Relaxed point defects in Al2ZnGeN4 (Pmn21)

Each is one defect in a periodic cell, named by the atoms that it adds and removes. Nearby atoms may have rearranged, and its site needn't be the most stable one. Unless it was free, the lattice is the bulk crystal's, which may come from another functional.

N in place of one Zn atom (Al16Ge8N33Zn7, charge -1, atomic moments summing to 1.4 μB), loosely relaxed in r2SCAN:
64
Lattice="6.3178 5.4027 -5.0973 6.3178 -5.4027 -5.0973 -6.3178 5.4027 -5.0973" pbc="T T T"
N 6.313 4.532 -13.24
Al 4.74 3.602 -12.735
Al 7.89 3.62 -12.711
N 1.801 3.451 -10.937
N 4.669 3.572 -10.858
N 6.311 1.059 -10.84
N 7.967 3.58 -10.837
N 1.665 8.912 -10.845
N 3.151 0.835 -10.692
N 9.473 0.865 -10.69
N 3.203 6.259 -10.699
N 0.508 5.596 -10.276
Al 1.571 1.807 -10.206
Al 4.711 1.81 -10.23
Al 7.904 1.816 -10.215
Ge 3.131 4.443 -10.214
Zn 6.313 4.506 -10.189
Al 1.68 7.177 -10.117
N 3.152 -1.035 -8.307
N 9.479 -1.04 -8.324
N -1.495 1.838 -8.314
N 1.478 1.839 -8.317
N 7.799 1.834 -8.322
N 4.797 1.855 -8.344
N 3.145 4.369 -8.326
N -1.482 7.243 -8.315
N 1.485 7.271 -8.262
N 6.315 -0.889 -8.182
N 6.31 4.521 -8.128
N -0.02 4.515 -7.929
Ge 6.284 0.908 -7.807
Ge -0.009 0.936 -7.653
Zn 3.139 0.897 -7.65
Zn 9.482 0.889 -7.65
Al -1.577 3.603 -7.651
Al 1.549 3.608 -7.664
Al 4.722 3.607 -7.659
Al 4.739 -1.807 -7.612
Al 7.894 -1.819 -7.639
Al 7.886 3.587 -7.638
Ge 0 6.301 -7.632
Zn 3.166 6.297 -7.639
N 6.178 1.123 -5.898
N 6.312 -4.399 -5.759
N 4.568 -1.889 -5.797
N -0.001 1.031 -5.777
N -1.71 3.525 -5.751
N 1.694 3.533 -5.761
N 4.627 3.559 -5.773
N 3.128 0.855 -5.593
Zn -0.012 4.479 -5.185
Al 4.745 -3.567 -5.106
Ge 3.186 -0.959 -5.093
Al -1.567 1.788 -5.094
Al 1.566 1.789 -5.102
Al 4.617 1.834 -5.072
Ge -3.168 4.449 -5.081
Ge 3.145 4.477 -5.094
Zn 6.313 4.477 -5.097
N 3.142 -1.045 -3.207
N -1.48 1.835 -3.215
N 1.472 1.825 -3.229
Ge -0.003 0.924 -2.534
Zn 3.147 0.888 -2.545

N in place of one Zn atom (Al16Ge8N33Zn7, charge -3), loosely relaxed in r2SCAN:
64
Lattice="6.3178 5.4027 -5.0973 6.3178 -5.4027 -5.0973 -6.3178 5.4027 -5.0973" pbc="T T T"
N 6.318 4.532 -13.233
Al 4.72 3.634 -12.712
Al 7.916 3.634 -12.712
N 6.318 1.078 -10.946
N 1.785 3.437 -10.925
N 4.662 3.613 -10.843
N 7.972 3.614 -10.843
N 1.699 8.934 -10.828
N 3.156 0.838 -10.692
N 9.48 0.838 -10.692
N 3.141 6.25 -10.686
Al 4.743 1.814 -10.295
Al 7.893 1.814 -10.296
Al 1.582 1.796 -10.198
Ge 3.1 4.437 -10.193
Zn 6.317 4.494 -10.161
Al 1.528 7.101 -10.139
N 0.001 5.818 -9.97
N 4.812 1.852 -8.417
N 7.824 1.851 -8.418
N 3.179 -1.014 -8.3
N 9.457 -1.015 -8.3
N -1.495 1.818 -8.305
N 1.496 1.818 -8.305
N 3.158 4.348 -8.302
N 6.318 -0.901 -8.206
N -1.562 7.313 -8.246
N 1.563 7.313 -8.245
N 6.318 4.499 -8.104
Ge 0.001 6.293 -7.898
Ge 6.318 0.915 -7.814
N 0 4.459 -7.829
Al 4.755 -1.815 -7.627
Al 7.881 -1.815 -7.627
Ge 0 0.93 -7.638
Zn 3.195 0.907 -7.646
Zn 9.441 0.906 -7.646
Al -1.568 3.586 -7.636
Al 1.569 3.586 -7.636
Al 4.735 3.553 -7.62
Al 7.901 3.553 -7.62
Zn -3.166 6.288 -7.632
Zn 3.167 6.289 -7.632
N 6.317 1.476 -6.083
N 4.531 -1.966 -5.829
N 0.001 1.032 -5.76
N 6.318 -4.411 -5.747
N -1.71 3.501 -5.739
N 1.711 3.501 -5.739
N 4.62 3.533 -5.731
N 3.178 0.847 -5.589
Zn 0 4.525 -5.29
Al 4.736 -3.607 -5.101
Ge 3.217 -0.966 -5.095
Al -1.6 1.769 -5.09
Al 1.601 1.769 -5.089
Ge -3.155 4.449 -5.075
Ge 3.156 4.449 -5.075
Zn 6.318 4.439 -5.104
Al 4.791 1.698 -5.041
N 3.161 -1.055 -3.204
N -1.472 1.812 -3.218
N 1.473 1.812 -3.217
Ge 0.001 0.905 -2.525

N in place of one Zn atom (Al16Ge8N33Zn7, charge -5), loosely relaxed in r2SCAN:
64
Lattice="6.3178 5.4027 -5.0973 6.3178 -5.4027 -5.0973 -6.3178 5.4027 -5.0973" pbc="T T T"
N 6.321 4.607 -13.288
Al 4.725 3.723 -12.77
Al 7.917 3.722 -12.77
N 1.822 3.482 -11.005
N 4.66 3.651 -10.879
N 7.981 3.651 -10.879
N 1.701 8.997 -10.894
N 6.321 1.237 -10.789
N 3.157 0.916 -10.718
N 9.484 0.915 -10.717
N 3.098 6.29 -10.636
Zn 6.32 4.575 -10.257
Al 4.696 1.884 -10.197
Al 7.945 1.885 -10.197
Ge 3.095 4.474 -10.214
Al 1.549 7.243 -10.189
Al 1.421 1.948 -10.039
N 0.001 2.764 -8.977
N 3.216 -1.072 -8.39
N 9.424 -1.072 -8.389
N 4.862 1.869 -8.331
N 7.779 1.869 -8.331
N 3.116 4.37 -8.34
N -1.491 7.376 -8.312
N 1.497 7.375 -8.312
N 6.32 -0.86 -8.213
N -1.84 1.63 -8.154
N 1.844 1.632 -8.153
N 6.321 4.505 -8.188
Ge 0.002 1.118 -7.796
Al -1.404 3.538 -7.828
Al 1.41 3.537 -7.827
N 0.004 4.79 -7.761
Al 4.767 -1.835 -7.692
Al 7.873 -1.835 -7.691
Al 4.706 3.605 -7.673
Al 7.936 3.605 -7.673
Zn 3.148 6.333 -7.657
Zn 3.378 0.774 -7.569
Zn 9.262 0.774 -7.567
Ge 6.32 0.935 -7.633
Ge 0.003 6.519 -7.582
N 6.321 -4.411 -5.852
N 4.5 -1.922 -5.909
N 0.003 1.085 -5.841
N 6.32 1.197 -5.816
N -1.675 3.552 -5.829
N 1.68 3.553 -5.827
N 4.623 3.594 -5.797
N 3.224 0.887 -5.54
Zn 0.002 4.58 -5.322
Al -1.592 1.811 -5.196
Al 1.598 1.812 -5.196
Ge -3.114 4.516 -5.161
Ge 3.121 4.515 -5.16
Ge 3.229 -0.929 -5.118
Al 4.774 1.84 -5.093
Zn 6.321 4.523 -5.141
Al 4.901 -3.457 -4.943
N -1.471 1.815 -3.302
N 1.475 1.816 -3.3
N 3.207 -1.033 -3.244
Ge 0.002 0.914 -2.595
Zn 3.175 0.931 -2.561

N in place of one Zn atom (Al16Ge8N33Zn7, charge +2, atomic moments summing to 0.8 μB), loosely relaxed in r2SCAN:
64
Lattice="6.3178 5.4027 -5.0973 6.3178 -5.4027 -5.0973 -6.3178 5.4027 -5.0973" pbc="T T T"
N 6.318 4.529 -13.187
Zn 3.182 6.317 -12.757
Al 4.72 3.606 -12.74
Al 7.916 3.606 -12.74
N 6.318 1.115 -10.853
N 4.503 3.556 -10.859
N 8.133 3.556 -10.859
N 1.286 3.793 -10.867
N 1.63 8.905 -10.862
N 3.095 0.909 -10.682
N 9.541 0.91 -10.682
N 3.165 6.295 -10.701
Al 1.5 1.819 -10.173
Al 4.697 1.809 -10.186
Al 7.939 1.809 -10.186
Ge 3.093 4.544 -10.152
Zn 6.318 4.505 -10.215
Al 1.604 7.151 -10.172
Zn 0 9.883 -10.158
N 3.165 -1.019 -8.312
N 9.471 -1.019 -8.312
N 6.318 -0.863 -8.285
N 4.831 1.837 -8.291
N 7.804 1.837 -8.291
N -1.472 1.869 -8.309
N 1.472 1.87 -8.309
N 3.147 4.379 -8.304
N -1.483 7.249 -8.315
N 1.483 7.249 -8.316
N 6.318 4.531 -8.169
N 0 4.546 -8.001
Al 4.787 -1.759 -7.753
Al 7.849 -1.759 -7.753
Zn 3.136 0.914 -7.66
Ge 6.318 0.885 -7.743
Al 4.749 3.602 -7.654
Al 7.886 3.601 -7.654
Ge 0 0.942 -7.621
Al -1.581 3.611 -7.623
Al 1.582 3.611 -7.623
Zn -3.16 6.325 -7.632
Zn 3.16 6.325 -7.632
Ge 0 6.361 -7.629
N 6.318 -4.407 -5.77
N 5.035 -1.608 -5.769
N 4.689 3.502 -5.764
N 6.318 0.599 -5.75
N 0 1.045 -5.748
N -1.713 3.576 -5.749
N 1.714 3.576 -5.749
N 3.154 0.892 -5.604
N 6.317 -0.86 -5.41
Zn 0 4.531 -5.213
Al 4.819 -3.583 -5.076
Ge 3.225 -0.859 -5.054
Al 4.715 1.749 -5.075
Al -1.58 1.82 -5.085
Al 1.581 1.82 -5.085
Ge -3.209 4.476 -5.096
Ge 3.21 4.477 -5.096
N 3.171 -1.023 -3.207
N -1.484 1.86 -3.191
N 1.485 1.86 -3.191
Ge 0 0.924 -2.549

N in place of one Zn atom (Al16Ge8N33Zn7, charge -2, atomic moments summing to 0.7 μB), loosely relaxed in r2SCAN:
64
Lattice="6.3178 5.4027 -5.0973 6.3178 -5.4027 -5.0973 -6.3178 5.4027 -5.0973" pbc="T T T"
N 6.318 4.532 -13.239
Al 4.734 3.622 -12.724
Al 7.903 3.622 -12.724
N 6.318 1.068 -10.873
N 1.753 3.474 -10.914
N 4.66 3.595 -10.853
N 7.976 3.596 -10.853
N 1.684 8.927 -10.842
N 3.15 0.843 -10.695
N 9.486 0.843 -10.695
N 3.15 6.247 -10.689
Al 4.721 1.817 -10.266
Al 7.915 1.817 -10.266
Al 1.572 1.811 -10.203
Ge 3.108 4.435 -10.197
Zn 6.318 4.494 -10.178
Al 1.573 7.125 -10.157
N 0.001 5.842 -10.019
N 4.809 1.852 -8.394
N 7.827 1.851 -8.394
N 3.166 -1.03 -8.308
N 9.47 -1.03 -8.308
N -1.492 1.826 -8.309
N 1.492 1.826 -8.309
N 3.157 4.354 -8.308
N -1.507 7.281 -8.263
N 1.507 7.281 -8.263
N 6.318 -0.898 -8.205
N 6.318 4.505 -8.119
Ge 6.318 0.914 -7.849
N 0 4.477 -7.844
Ge 0 6.292 -7.7
Al 4.749 -1.814 -7.629
Al 7.888 -1.814 -7.629
Ge 0 0.932 -7.644
Zn 3.175 0.898 -7.65
Zn 9.461 0.898 -7.65
Al -1.568 3.591 -7.639
Al 1.569 3.59 -7.639
Al 4.733 3.572 -7.636
Al 7.904 3.572 -7.636
Zn -3.161 6.29 -7.641
Zn 3.162 6.29 -7.641
N 6.318 1.36 -6.059
N 6.318 -4.406 -5.755
N 4.565 -1.929 -5.817
N 0 1.031 -5.765
N -1.715 3.508 -5.743
N 1.715 3.508 -5.743
N 4.635 3.525 -5.745
N 3.168 0.844 -5.592
Zn 0 4.482 -5.242
Al 4.746 -3.592 -5.105
Ge 3.21 -0.967 -5.099
Al 4.745 1.723 -5.06
Al -1.594 1.773 -5.093
Al 1.595 1.773 -5.093
Ge -3.165 4.45 -5.082
Ge 3.165 4.45 -5.082
Zn 6.318 4.458 -5.104
N 3.162 -1.049 -3.21
N -1.477 1.818 -3.218
N 1.478 1.818 -3.218
Ge 0 0.911 -2.532

N in place of one Zn atom (Al16Ge8N33Zn7, charge -4, atomic moments summing to 0.7 μB), loosely relaxed in r2SCAN:
64
Lattice="6.3178 5.4027 -5.0973 6.3178 -5.4027 -5.0973 -6.3178 5.4027 -5.0973" pbc="T T T"
N 6.32 4.498 -13.259
Al 4.696 3.669 -12.758
Al 7.945 3.669 -12.758
N 1.848 3.497 -11.04
N 4.662 3.64 -10.87
N 7.978 3.641 -10.87
N 1.699 8.994 -10.889
N 6.321 1.242 -10.775
N 3.145 0.919 -10.704
N 9.496 0.918 -10.704
N 3.125 6.299 -10.669
Al 4.689 1.878 -10.188
Al 7.953 1.878 -10.188
Ge 3.105 4.484 -10.228
Zn 6.32 4.515 -10.197
Al 1.557 7.232 -10.204
Al 1.4 1.98 -10.101
N 0.003 3.04 -9.142
N 3.202 -1.045 -8.393
N 9.439 -1.045 -8.393
N 3.105 4.349 -8.35
N 4.829 1.861 -8.317
N 7.812 1.861 -8.318
N -1.508 7.345 -8.321
N 1.513 7.345 -8.321
N 6.32 -0.848 -8.234
N -1.621 1.633 -8.199
N 1.625 1.633 -8.199
N 6.321 4.504 -8.155
Al -1.378 3.579 -7.828
Al 1.383 3.579 -7.828
Al 4.761 -1.811 -7.712
Al 7.879 -1.811 -7.712
Al 4.703 3.605 -7.664
Al 7.938 3.604 -7.664
N 0.002 4.822 -7.732
Zn 3.263 0.825 -7.613
Zn 9.377 0.825 -7.613
Ge 0.002 0.899 -7.641
Ge 6.321 0.939 -7.631
Zn -3.146 6.318 -7.645
Zn 3.152 6.318 -7.645
Ge 0.002 6.548 -7.567
N 4.475 -1.906 -5.943
N 6.32 -4.419 -5.831
N 0.003 1.035 -5.762
N 6.32 1.187 -5.816
N -1.67 3.545 -5.834
N 1.676 3.545 -5.834
N 4.625 3.592 -5.792
N 3.198 0.896 -5.572
Zn 0.003 4.584 -5.288
Al -1.591 1.817 -5.159
Al 1.597 1.817 -5.158
Ge -3.12 4.512 -5.165
Ge 3.125 4.512 -5.165
Ge 3.218 -0.919 -5.13
Al 4.766 1.83 -5.106
Zn 6.321 4.506 -5.128
Al 4.923 -3.423 -5.003
N 3.218 -1.054 -3.253
N -1.473 1.82 -3.279
N 1.478 1.82 -3.279
Ge 0.003 0.919 -2.58

N in place of one Al atom (Al15Ge8N33Zn8, charge +2), loosely relaxed in r2SCAN:
64
Lattice="6.3178 5.4027 -5.0973 6.3178 -5.4027 -5.0973 -6.3178 5.4027 -5.0973" pbc="T T T"
N 6.305 4.524 -13.262
Al 4.713 3.579 -12.75
Al 7.897 3.597 -12.745
N 6.365 1.015 -10.853
N 4.623 3.526 -10.858
N 7.971 3.565 -10.86
N 1.698 8.939 -10.855
N 3.315 0.787 -10.738
N 9.502 0.854 -10.687
N 1.51 3.28 -10.742
N 3.13 6.17 -10.672
Al 4.745 1.742 -10.203
Al 7.909 1.803 -10.192
Zn 6.319 4.495 -10.2
Al 1.591 7.186 -10.179
Zn 0.072 9.837 -10.175
N 1.063 2.155 -10.082
Ge 3.191 4.396 -10.119
N 1.238 2.03 -8.751
N 9.434 -1.055 -8.284
N 3.151 -1.039 -8.319
N -1.546 1.851 -8.297
N 4.863 1.869 -8.306
N 7.809 1.852 -8.31
N 3.168 4.354 -8.282
N 1.494 7.24 -8.302
N -1.473 7.253 -8.328
N 6.323 -0.885 -8.119
N -0.032 4.549 -8.148
N 6.329 4.573 -8.074
Al 7.857 -1.865 -7.688
Al 4.735 -1.811 -7.658
Zn 3.325 0.817 -7.677
Ge -0.099 0.892 -7.707
Al 1.555 3.702 -7.675
Ge 6.343 0.929 -7.648
Zn 9.429 0.879 -7.623
Al -1.609 3.617 -7.612
Al 4.761 3.61 -7.608
Al 7.915 3.608 -7.633
Zn -3.126 6.299 -7.578
Zn 3.165 6.321 -7.641
Ge -0.005 6.357 -7.621
N 4.612 -1.836 -5.773
N 0.033 1.026 -5.849
N 6.326 1.029 -5.77
N 1.683 3.539 -5.817
N 3.164 0.883 -5.657
N -1.672 3.475 -5.746
N 4.67 3.596 -5.732
N 6.477 -4.112 -5.624
Al 4.649 -3.541 -5.051
Ge 3.124 -0.914 -5.095
Zn 6.151 -0.807 -5.051
Al -1.575 1.748 -5.106
Al 1.602 1.794 -5.148
Al 4.741 1.817 -5.098
Ge -3.129 4.486 -5.116
Zn -0.019 4.474 -5.117
Ge 3.151 4.459 -5.082
N 1.526 1.826 -3.264
N 3.154 -1.025 -3.237
N -1.452 1.819 -3.193
Ge 0.074 0.974 -2.568

N in place of one Al atom (Al15Ge8N33Zn8, charge -2), loosely relaxed in r2SCAN:
64
Lattice="6.3178 5.4027 -5.0973 6.3178 -5.4027 -5.0973 -6.3178 5.4027 -5.0973" pbc="T T T"
N 6.309 4.521 -13.234
Al 7.897 3.599 -12.752
Al 4.731 3.592 -12.745
Zn 3.149 6.28 -12.699
N 1.615 3.903 -11.022
N 6.366 1.06 -10.867
N 4.634 3.545 -10.864
N 7.991 3.565 -10.866
N 1.694 8.943 -10.861
N 3.369 0.757 -10.77
N 9.498 0.908 -10.68
N 3.19 6.283 -10.65
Al 4.733 1.776 -10.206
Al 7.924 1.811 -10.189
N 0.707 1.974 -10.178
Zn -0.012 4.438 -10.158
Ge 3.119 4.443 -10.209
Zn 6.305 4.462 -10.195
Al 1.593 7.182 -10.201
Zn 0.041 9.872 -10.18
N 3.161 -1.071 -8.323
N 9.498 -1.031 -8.346
N -1.518 1.822 -8.263
N 4.845 1.844 -8.315
N 7.807 1.827 -8.305
N 3.151 4.358 -8.319
N 1.49 7.239 -8.314
N -1.474 7.257 -8.331
N 6.287 -0.868 -8.197
N 1.478 1.805 -8.088
N -0.017 4.532 -8.12
N 6.326 4.502 -8.146
Al 4.743 -1.807 -7.654
Al 7.889 -1.776 -7.694
Zn 3.148 0.887 -7.739
Al 1.566 3.579 -7.659
Al 4.733 3.592 -7.659
Ge -0.011 0.924 -7.598
Ge 6.314 0.916 -7.631
Al -1.585 3.588 -7.62
Al 7.905 3.581 -7.639
Zn -3.166 6.318 -7.591
Ge -0.004 6.339 -7.638
Zn 3.173 6.299 -7.637
N 6.219 -4.425 -5.795
N 4.616 -1.82 -5.78
N 6.305 1.076 -5.769
N -1.647 3.49 -5.754
N 1.685 3.592 -5.759
N 4.652 3.578 -5.776
N -0.012 0.983 -5.707
N 3.173 0.879 -5.599
Al 1.589 1.807 -5.153
Ge 3.153 -0.912 -5.097
Al -1.568 1.775 -5.065
Al 4.735 1.813 -5.109
Ge -3.121 4.478 -5.113
Zn -0.017 4.52 -5.135
Ge 3.175 4.505 -5.107
Al 4.786 -3.536 -5.042
N 3.155 -1.054 -3.227
N -1.454 1.826 -3.183
N 1.506 1.854 -3.248
Ge 0.059 0.91 -2.579

N in place of one Al atom (Al15Ge8N33Zn8, charge -4), loosely relaxed in r2SCAN:
64
Lattice="6.3178 5.4027 -5.0973 6.3178 -5.4027 -5.0973 -6.3178 5.4027 -5.0973" pbc="T T T"
N 6.338 4.501 -13.294
Al 7.896 3.615 -12.752
Al 4.771 3.625 -12.741
Zn 3.122 6.287 -12.651
N 1.702 3.878 -11.069
N 6.354 1.084 -10.882
N 4.655 3.553 -10.866
N 8.008 3.564 -10.867
N 1.717 8.923 -10.879
N 3.343 0.789 -10.779
N 9.491 0.928 -10.676
N 3.18 6.31 -10.623
Al 4.727 1.795 -10.222
Al 7.917 1.818 -10.191
Ge 3.141 4.469 -10.228
Zn 6.315 4.533 -10.232
Al 1.594 7.178 -10.19
Zn 0.09 4.098 -10.121
N 0.372 1.64 -9.842
N 3.162 -1.054 -8.329
N 9.537 -1.006 -8.331
N 7.793 1.836 -8.311
N 4.868 1.852 -8.336
N 3.171 4.397 -8.326
N 1.499 7.245 -8.304
N -1.47 7.271 -8.32
N 6.286 -0.854 -8.169
N -1.649 1.876 -8.212
N 6.326 4.512 -8.165
N -0.006 4.522 -8.114
Ge 0.066 1.021 -7.983
Al 4.748 -1.81 -7.657
Al 7.916 -1.79 -7.731
Zn 3.219 0.881 -7.718
Al 4.741 3.603 -7.672
Al 7.898 3.596 -7.653
Ge -0.004 6.344 -7.652
Ge 6.321 0.923 -7.599
Al -1.606 3.603 -7.596
Al 1.612 3.674 -7.566
Zn 3.212 6.331 -7.633
N 1.609 1.89 -7.509
N 4.625 -1.859 -5.788
N -0.089 0.955 -5.808
N 6.318 1.082 -5.752
N 4.592 3.517 -5.8
N -1.646 3.54 -5.735
N 1.664 3.74 -5.678
N 3.229 0.834 -5.582
Al 1.551 1.809 -5.488
Ge 3.181 -0.926 -5.085
Al -1.545 1.782 -5.118
Al 4.737 1.783 -5.095
Zn 6.331 4.372 -5.143
Ge -3.137 4.503 -5.122
Ge 3.194 4.534 -5.082
Zn -0.038 4.563 -5.093
Al 4.79 -3.576 -5.013
N 1.501 1.875 -3.365
N 3.148 -1.023 -3.212
N -1.458 1.855 -3.228
Ge 0.073 0.952 -2.595
Zn 3.103 0.963 -2.525
N -0.21 0.779 -0.759

N in place of one Al atom (Al15Ge8N33Zn8, charge -6), loosely relaxed in r2SCAN:
64
Lattice="6.3178 5.4027 -5.0973 6.3178 -5.4027 -5.0973 -6.3178 5.4027 -5.0973" pbc="T T T"
N 6.36 4.491 -13.232
Al 4.766 3.636 -12.746
Al 7.909 3.603 -12.731
Zn 3.111 6.355 -12.63
N 1.725 3.907 -11.106
N 6.315 1.105 -10.916
N 4.663 3.586 -10.869
N 7.998 3.569 -10.85
N 1.71 8.945 -10.872
N 3.361 0.785 -10.814
N 9.366 0.923 -10.685
N 3.202 6.35 -10.614
Al 4.715 1.818 -10.25
Al 7.848 1.83 -10.189
Ge 3.153 4.507 -10.246
Zn 6.326 4.595 -10.169
Al 1.595 7.195 -10.19
Zn 0.194 3.548 -10.071
N 0.379 1.485 -9.794
N 4.86 1.848 -8.373
N 3.171 4.418 -8.356
N 3.176 -1.083 -8.336
N 9.587 -0.868 -8.309
N 7.774 1.853 -8.312
N 1.517 7.242 -8.306
N -1.443 7.287 -8.329
N 6.293 -0.847 -8.162
N -1.645 1.911 -8.186
N -0.025 4.511 -8.173
N 6.283 4.475 -8.133
Ge 0.08 1.028 -7.925
Al 7.976 -1.802 -7.79
Zn 3.229 0.856 -7.769
Al 4.717 3.592 -7.674
Al 7.862 3.622 -7.653
Ge -0.003 6.337 -7.694
Al 4.777 -1.849 -7.642
Ge 6.305 0.936 -7.585
N 1.658 1.932 -7.554
Al -1.612 3.634 -7.592
Al 1.605 3.721 -7.609
Zn 3.244 6.34 -7.626
N 4.624 -1.951 -5.774
N -0.043 0.998 -5.831
N 6.311 1.2 -5.773
N 4.507 3.487 -5.811
N 1.597 3.866 -5.791
N 3.292 0.74 -5.719
N -1.65 3.545 -5.73
N 5.819 -4.772 -5.585
Al 1.647 1.881 -5.536
Ge 3.206 -0.952 -5.095
Al -1.495 1.794 -5.064
Al 4.677 1.769 -5.086
Zn 6.271 4.247 -5.065
Ge -3.141 4.51 -5.124
Ge 3.131 4.517 -5.065
Zn -0.062 4.591 -5.085
Al 4.593 -3.641 -4.953
N 1.989 2.168 -3.76
N 3.134 -1.022 -3.218
N -1.425 1.829 -3.194
Zn 2.974 1.013 -2.547
Ge 0.177 0.957 -2.284

N in place of one Al atom (Al15Ge8N33Zn8, charge +3, atomic moments summing to 0.7 μB), loosely relaxed in r2SCAN:
64
Lattice="6.3178 5.4027 -5.0973 6.3178 -5.4027 -5.0973 -6.3178 5.4027 -5.0973" pbc="T T T"
N 6.305 4.523 -13.256
Al 4.714 3.588 -12.748
Al 7.881 3.595 -12.731
N 6.351 1.001 -10.858
N 4.62 3.544 -10.855
N 1.672 8.95 -10.857
N 3.428 0.72 -10.815
N 1.536 3.261 -10.756
N 7.965 3.562 -10.85
N 9.492 0.854 -10.689
N 3.126 6.189 -10.677
Al 4.817 1.809 -10.174
Al 7.908 1.797 -10.192
Zn 6.32 4.516 -10.19
Al 1.579 7.184 -10.178
Zn 0.043 9.856 -10.166
N 1.058 2.156 -10.092
Ge 3.186 4.416 -10.114
N 1.27 2.011 -8.765
N 9.433 -1.055 -8.28
N 3.139 -1.024 -8.31
N -1.542 1.849 -8.301
N 4.85 1.87 -8.301
N 7.804 1.851 -8.311
N 3.166 4.359 -8.281
N -1.482 7.247 -8.313
N 1.495 7.246 -8.302
N -0.028 4.543 -8.157
N 6.318 -0.885 -8.117
N 6.323 4.573 -8.081
Al 7.858 -1.86 -7.686
Al 4.734 -1.81 -7.652
Ge -0.095 0.893 -7.707
Al 1.56 3.692 -7.674
Zn 3.326 0.819 -7.633
Ge 6.344 0.928 -7.643
Zn 9.431 0.877 -7.628
Al -1.598 3.611 -7.628
Al 4.755 3.619 -7.603
Al 7.903 3.603 -7.643
Zn 3.161 6.314 -7.638
Ge 0.002 6.351 -7.633
N 4.61 -1.837 -5.772
N 0.027 1.038 -5.849
N 6.319 1.033 -5.769
N -1.665 3.5 -5.75
N 1.681 3.536 -5.817
N 4.667 3.6 -5.727
N 6.492 -4.118 -5.629
N 3.163 0.883 -5.641
Al 4.641 -3.546 -5.054
Ge 3.12 -0.919 -5.089
Zn 6.146 -0.799 -5.058
Al -1.578 1.746 -5.107
Al 1.594 1.796 -5.147
Al 4.739 1.824 -5.093
Ge -3.147 4.392 -5.08
Zn 0.004 4.469 -5.099
Ge 3.144 4.459 -5.078
N 1.526 1.824 -3.261
N 3.152 -1.026 -3.223
N -1.46 1.828 -3.197
Zn 3.165 0.901 -2.563
Ge 0.061 0.975 -2.574

N in place of one Al atom (Al15Ge8N33Zn8, charge +1, atomic moments summing to 0.8 μB), loosely relaxed in r2SCAN:
64
Lattice="6.3178 5.4027 -5.0973 6.3178 -5.4027 -5.0973 -6.3178 5.4027 -5.0973" pbc="T T T"
N 6.304 4.532 -13.253
Al 4.723 3.589 -12.749
Al 7.888 3.601 -12.746
N 6.361 1.018 -10.854
N 4.631 3.534 -10.858
N 7.968 3.566 -10.86
N 1.683 8.942 -10.861
N 3.323 0.784 -10.759
N 9.51 0.866 -10.68
N 1.508 3.329 -10.718
N 3.124 6.169 -10.668
Al 4.759 1.764 -10.199
Al 7.915 1.805 -10.192
Zn 6.311 4.509 -10.194
Al 1.58 7.186 -10.185
Zn 0.063 9.907 -10.183
N 1.252 2.014 -10.109
Ge 3.15 4.366 -10.137
N 1.357 1.942 -8.649
N 9.436 -1.055 -8.281
N 3.141 -1.029 -8.321
N 7.799 1.847 -8.309
N -1.542 1.854 -8.294
N 4.845 1.867 -8.309
N 3.156 4.351 -8.286
N 1.492 7.242 -8.304
N -1.476 7.256 -8.336
N 6.325 -0.888 -8.119
N -0.04 4.546 -8.137
N 6.324 4.572 -8.087
Zn 3.153 0.914 -7.776
Al 4.724 -1.795 -7.657
Ge -0.061 0.924 -7.713
Al 1.542 3.656 -7.686
Al 7.865 -1.864 -7.638
Ge 6.32 0.927 -7.647
Zn 9.44 0.883 -7.624
Al -1.612 3.614 -7.619
Al 4.752 3.614 -7.619
Al 7.905 3.604 -7.644
Zn -3.133 6.3 -7.61
Zn 3.162 6.303 -7.64
Ge -0.007 6.35 -7.628
N 4.605 -1.822 -5.777
N 0.026 1.036 -5.835
N 6.319 1.023 -5.769
N 1.678 3.542 -5.811
N 3.151 0.898 -5.675
N -1.679 3.479 -5.743
N 4.672 3.604 -5.736
N 6.468 -4.147 -5.611
Al 4.69 -3.53 -5.056
Ge 3.125 -0.899 -5.112
Zn 6.213 -0.859 -5.068
Al -1.581 1.737 -5.094
Al 1.591 1.8 -5.129
Al 4.736 1.815 -5.116
Ge -3.143 4.47 -5.109
Zn -0.015 4.476 -5.108
Ge 3.148 4.463 -5.081
N 3.146 -1.025 -3.243
N -1.453 1.823 -3.18
N 1.522 1.83 -3.246
Ge 0.074 0.973 -2.519

N in place of one Al atom (Al15Ge8N33Zn8, charge -1, atomic moments summing to 0.7 μB), loosely relaxed in r2SCAN:
64
Lattice="6.3178 5.4027 -5.0973 6.3178 -5.4027 -5.0973 -6.3178 5.4027 -5.0973" pbc="T T T"
N 6.314 4.53 -13.24
Al 4.731 3.601 -12.726
Al 7.906 3.609 -12.746
Zn 3.156 6.304 -12.703
N 1.595 3.692 -10.955
N 6.349 1.07 -10.865
N 4.62 3.543 -10.856
N 8.003 3.571 -10.863
N 1.681 8.957 -10.859
N 3.349 0.761 -10.795
N 9.493 0.902 -10.692
N 3.142 6.255 -10.667
N 0.99 1.607 -10.335
Al 4.722 1.782 -10.208
Al 7.909 1.818 -10.195
Ge 3.094 4.413 -10.206
Zn 6.295 4.438 -10.191
Zn 0.002 4.512 -10.19
Al 1.586 7.191 -10.195
Zn 0.015 9.753 -10.14
N 3.164 -1.058 -8.33
N 9.496 -1.009 -8.299
N -1.473 1.843 -8.306
N 7.811 1.841 -8.312
N 4.85 1.86 -8.321
N 3.144 4.368 -8.319
N -1.473 7.274 -8.326
N 1.485 7.254 -8.312
N 6.293 -0.857 -8.163
N -0.012 4.549 -8.14
N 6.322 4.512 -8.123
Al 7.888 -1.801 -7.695
Zn 3.184 0.882 -7.728
N 1.515 1.839 -7.666
Al 4.721 3.605 -7.656
Zn 3.151 6.294 -7.652
Al 4.741 -1.792 -7.649
Ge -0.019 0.918 -7.567
Ge 6.317 0.936 -7.638
Al -1.57 3.605 -7.628
Al 1.567 3.639 -7.603
Al 7.908 3.594 -7.642
Ge -0.01 6.352 -7.634
N 6.31 -4.253 -5.835
N 4.644 -1.832 -5.768
N 6.312 1.078 -5.769
N -1.659 3.486 -5.761
N 4.636 3.592 -5.766
N -0.089 0.94 -5.678
N 1.668 3.688 -5.713
N 3.218 0.86 -5.595
Al 1.579 1.819 -5.392
Al 4.663 -3.539 -5.05
Ge 3.165 -0.907 -5.085
Al -1.617 1.764 -5.075
Al 4.732 1.809 -5.098
Ge -3.123 4.478 -5.118
Zn -0.038 4.537 -5.104
Ge 3.161 4.512 -5.06
N 1.517 1.867 -3.349
N 3.162 -1.058 -3.222
N -1.494 1.844 -3.191
Ge 0.058 0.942 -2.741
Zn 3.14 0.922 -2.546
